Relaxed surfaces of LaCdNbTiO7 (Imma)

Miller indices refer to the conventional cell with roughly a = 7.3 Å, b = 7.4 Å, c = 10.3 Å. A slab's termination, or an adsorbate's site, needn't be the most stable one. Unless it was free, the lattice is the bulk crystal's, which may come from another functional.

A (011) slab (4 Cd, 4 La, 4 Nb, 28 O and 4 Ti atoms), relaxed in PBEsol with the first 16 atoms held:
44
Lattice="7.1846 0 0 3.5923 6.3513 0 0 0 27.766" pbc="T T F"
Ti 1.796 0.946 11.974
Ti 5.388 0.946 11.974
Nb 3.592 4.122 11.974
La 7.185 4.122 11.974
O 5.023 5.414 12.348
O 9.346 5.414 12.348
O 7.185 1.558 12.424
O 2.161 1.15 13.883
O 5.023 1.15 13.883
O 3.592 3.575 13.907
O 7.185 4.148 14.329
Nb 3.592 1.892 15.005
La 7.185 1.892 15.005
Cd 5.388 5.068 15.005
Cd 8.981 5.068 15.005
O 3.592 5.987 15.682
O 9.551 6.231 7.746
O 5.234 5.516 8.072
O 3.681 2.28 8.296
La 3.777 0.126 8.91
Cd 5.388 3.317 8.859
Nb 3.698 6.135 8.984
Cd 1.903 3.019 9.125
O 7.281 4.028 9.54
O 1.376 0.955 9.987
O 3.456 4.556 10.015
O 5.864 0.693 10.179
O 3.567 0.331 11.467
O 5.018 2.855 11.597
O 2.165 2.832 11.673
O 3.553 0.126 16.06
O 4.975 2.598 16.059
O 2.108 2.717 16.097
O 7.204 2.02 17.544
O 5.691 4.746 17.718
Ti 1.801 2.803 17.916
Nb 7.095 6.09 17.897
O 8.421 4.604 18.038
La 3.551 5.907 18.12
Ti 5.459 2.791 18.332
O 3.491 3.342 18.415
O 4.996 0.792 18.458
O 2.135 0.899 18.558
O 6.035 3.075 19.844

A (010) slab (6 Cd, 6 La, 6 Nb, 42 O and 6 Ti atoms), relaxed in PBEsol with the first 26 atoms held:
66
Lattice="7.1846 0 0 0 10.2329 0 0 0 27.8586" pbc="T T F"
Nb 0 0 12.048
La 3.592 0 12.048
La 0 5.116 12.048
Nb 3.592 5.116 12.048
O 1.431 1.263 12.512
O 5.754 1.263 12.512
O 2.161 3.854 12.512
O 5.023 3.854 12.512
O 3.592 1.798 13.929
Ti 1.796 2.558 13.929
Ti 5.388 2.558 13.929
O 0 3.318 13.929
O 3.592 5.821 13.929
O 0 6.533 13.929
Cd 1.796 7.675 13.929
Cd 5.388 7.675 13.929
O 3.592 8.816 13.929
O 0 9.528 13.929
O 1.431 1.263 15.346
O 5.754 1.263 15.346
O 2.161 3.854 15.346
O 5.023 3.854 15.346
Nb 0 0 15.811
La 3.592 0 15.811
La 0 5.116 15.811
Nb 3.592 5.116 15.811
O 1.475 0.696 7.616
O 5.71 0.696 7.616
La 3.592 9.942 8.287
Nb 0 10.131 8.374
O 1.42 8.606 8.691
O 5.765 8.606 8.691
O 3.592 1.254 10.008
O 0 0.553 10.154
Cd 1.915 2.739 10.22
Cd 5.27 2.739 10.22
O 3.592 8.388 10.167
O 0 3.562 10.332
O 3.592 4.221 10.315
O 0 6.986 10.322
Ti 1.707 7.758 10.315
Ti 5.478 7.758 10.315
O 2.173 6.361 11.513
O 5.012 6.361 11.513
O 1.471 8.963 11.684
O 5.714 8.963 11.684
O 1.471 8.963 16.175
O 5.714 8.963 16.175
O 2.173 6.361 16.345
O 5.012 6.361 16.345
O 0 3.562 17.526
O 3.592 4.221 17.543
O 0 6.986 17.537
Ti 1.707 7.758 17.543
Ti 5.478 7.758 17.543
Cd 1.915 2.739 17.639
Cd 5.27 2.739 17.639
O 0 0.553 17.705
O 3.592 8.388 17.692
O 3.592 1.254 17.851
O 1.42 8.606 19.168
O 5.765 8.606 19.168
Nb 0 10.131 19.484
La 3.592 9.942 19.572
O 1.475 0.696 20.242
O 5.71 0.696 20.242

A (011) slab (4 Cd, 4 La, 4 Nb, 28 O and 4 Ti atoms), relaxed in PBEsol with the first 18 atoms held:
44
Lattice="7.1846 0 0 3.5923 6.3513 0 0 0 26.3071" pbc="T T F"
O 3.592 0.334 11.524
O 2.161 2.829 11.6
O 5.023 2.829 11.6
Ti 1.796 0.946 11.974
Ti 5.388 0.946 11.974
Nb 3.592 4.122 11.974
La 7.185 4.122 11.974
O 5.023 5.414 12.348
O 9.346 5.414 12.348
O 7.185 1.558 12.424
O 2.161 1.15 13.883
O 5.023 1.15 13.883
O 3.592 3.575 13.907
O 7.185 4.148 14.329
Nb 3.592 1.892 15.005
La 7.185 1.892 15.005
Cd 5.388 5.068 15.005
Cd 8.981 5.068 15.005
O 5.113 5.559 8.036
O 9.257 5.559 8.036
O 7.185 1.796 8.102
O 3.592 2.342 8.387
Cd 5.411 3.356 8.738
Cd 8.958 3.356 8.738
Nb 7.185 0.051 8.795
La 3.592 0.18 9.027
O 7.185 4.185 9.699
O 1.382 0.693 10.234
O 5.803 0.693 10.234
O 3.592 4.708 10.207
O 3.592 5.933 16.037
O 3.592 0.119 16.236
O 2.12 2.617 16.273
O 5.065 2.617 16.273
O 7.185 2.216 18.028
Nb 7.185 6.096 18.049
Ti 1.849 2.782 18.053
Ti 5.336 2.782 18.053
O 5.82 4.664 18.236
O 8.549 4.664 18.236
La 3.592 5.905 18.286
O 3.592 3.357 18.632
O 2.171 0.918 18.687
O 5.013 0.918 18.687

A (031) slab (10 Cd, 10 La, 10 Nb, 70 O and 10 Ti atoms), relaxed in PBEsol with the first 44 atoms held:
110
Lattice="7.1846 0 0 3.5923 15.8039 0 0 0 27.6536" pbc="T T F"
O 3.592 13.029 11.566
Nb 3.592 5.865 11.747
La 7.185 5.865 11.747
Ti 5.388 13.767 11.747
Ti 8.981 13.767 11.747
O 7.185 14.505 11.928
O 7.185 1.133 12.524
O 2.161 6.981 12.499
O 5.023 6.981 12.499
O 3.592 1.824 12.693
O 5.754 12.172 12.814
O 8.615 12.172 12.814
Cd 1.796 2.933 12.965
Cd 5.388 2.933 12.965
La 3.592 10.835 12.965
Nb 7.185 10.835 12.965
O 5.754 9.498 13.116
O 8.615 9.498 13.116
O 7.185 4.041 13.237
O 3.592 4.733 13.406
O 5.023 14.688 13.432
O 9.346 14.688 13.432
O 7.185 7.164 14.002
Nb 0 0 14.183
La 3.592 0 14.183
Ti 1.796 7.902 14.183
Ti 5.388 7.902 14.183
O 3.592 8.64 14.364
O 1.431 1.116 14.935
O 5.754 1.116 14.935
O 7.185 11.071 14.96
O 3.592 11.763 15.13
O 2.161 6.306 15.251
O 5.023 6.306 15.251
Nb 3.592 4.969 15.402
La 7.185 4.969 15.402
Cd 5.388 12.871 15.402
Cd 8.981 12.871 15.402
O 2.161 3.632 15.552
O 5.023 3.632 15.552
O 7.185 13.98 15.673
O 3.592 14.671 15.843
O 5.754 8.823 15.868
O 8.615 8.823 15.868
O 2.118 7.607 7.712
O 5.067 7.607 7.712
O 3.592 13.561 7.766
La 7.185 6.368 7.949
O 2.171 5.058 8.048
O 5.014 5.058 8.048
Nb 3.592 6.565 8.16
Cd 5.28 14.707 8.211
Cd 9.089 14.707 8.211
O 7.185 15.509 8.376
O 7.185 0.489 8.57
O 5.715 10.736 8.587
O 8.654 10.736 8.587
O 3.592 3.107 9.254
La 3.592 11.87 9.265
O 7.185 4.501 9.441
Ti 1.88 3.834 9.47
Ti 5.304 3.834 9.47
Nb 7.185 11.507 9.484
O 7.185 7.533 9.937
Cd 5.385 8.853 9.931
Cd 8.984 8.853 9.931
O 3.592 6.872 10.02
O 5.821 12.903 10.035
O 8.548 12.903 10.035
O 1.419 2.217 10.248
O 5.766 2.217 10.248
La 3.592 0.823 10.401
Nb 7.185 0.821 10.395
O 3.592 9.83 10.667
O 5.045 15.376 10.725
O 9.324 15.376 10.725
O 7.185 10.389 10.976
O 2.125 4.735 11.053
O 5.06 4.735 11.053
O 3.592 1.231 16.438
Ti 1.816 2.04 16.638
Ti 5.369 2.04 16.638
La 3.592 9.747 16.653
Nb 7.185 9.731 16.719
O 7.185 2.755 16.852
O 3.592 5.333 17.363
O 5.683 10.905 17.536
O 8.686 10.905 17.536
O 1.463 0.442 17.739
O 5.721 0.442 17.739
O 7.185 5.728 17.679
O 5.216 13.562 17.754
O 9.153 13.562 17.754
La 7.185 15.048 17.765
Nb 3.592 15.02 17.908
O 3.592 8.051 18.126
Cd 1.746 7.005 18.163
Cd 5.439 7.005 18.163
O 7.185 8.554 18.17
O 2.241 2.932 18.271
O 4.944 2.932 18.271
Ti 5.382 12.138 18.799
Ti 8.987 12.138 18.799
Nb 3.592 4.317 18.913
La 7.185 3.882 18.992
O 3.592 11.698 19.245
O 7.185 12.442 19.41
O 3.592 14.598 19.627
O 2.069 5.044 19.754
O 5.115 5.044 19.754

A (112) slab (6 Cd, 6 La, 6 Nb, 42 O and 6 Ti atoms), relaxed in PBEsol with the first 26 atoms held:
66
Lattice="7.2968 0 0 -0.3445 10.3993 0 0 0 27.4093" pbc="T T F"
Cd 3.527 0.238 11.888
Nb 7.175 0.238 11.888
Ti 3.354 5.437 11.888
La 7.003 5.437 11.888
O 1.895 6.667 12.31
O 4.772 6.725 12.258
O 0.998 9.324 12.297
O 5.481 9.268 12.287
O 3.611 1.481 13.613
O 7.234 0.892 13.739
La 1.647 2.778 13.711
Cd 5.295 2.778 13.711
O 3.357 4.664 13.683
O 6.942 7.265 13.66
Nb 1.475 7.978 13.711
Ti 5.123 7.978 13.711
O 6.98 4.075 13.809
O 3.304 8.691 13.763
O 1.951 6.632 15.125
O 4.765 6.688 15.135
O 1.054 9.289 15.112
O 5.474 9.23 15.164
La 3.588 0.119 15.534
Ti 7.236 0.119 15.534
Nb 3.415 5.318 15.534
Cd 7.064 5.318 15.534
O 0.809 9.924 7.549
O 5.123 9.621 8.064
Ti 7 0.222 8.309
La 3.221 0.499 8.265
O 5.6 1.794 8.519
O 1.105 1.748 8.758
O 3.395 2.523 9.736
Nb 5.359 2.786 10.109
O 7.06 3.654 10.069
La 5.014 8.039 10.061
O 2.985 9.579 10.085
O 6.798 10.052 10.074
Ti 1.546 2.8 10.162
O 3.319 6.37 10.181
O 6.983 6.998 10.183
Cd 1.6 7.835 10.218
O 4.794 4.227 11.3
O 5.639 1.541 11.496
O 1.313 1.575 11.521
O 1.886 4.136 11.561
O 1.378 1.418 15.872
O 1.936 4.003 15.917
O 5.737 1.332 15.966
O 4.744 3.929 15.95
Ti 1.61 2.63 17.225
O -0.145 6.687 17.171
Nb 5.427 2.606 17.297
O 7.027 3.535 17.292
O 3.504 6.087 17.315
Cd 1.716 7.606 17.272
La 5.24 7.769 17.333
O -0.323 9.835 17.32
O 3.406 2.191 17.448
O 3.226 9.141 17.369
O 0.941 1.803 18.722
O 5.561 1.499 18.836
Nb 0.084 0.089 19.072
Cd 3.467 10.369 19.193
O 5.554 9.425 19.579
O 1.329 9.827 19.719
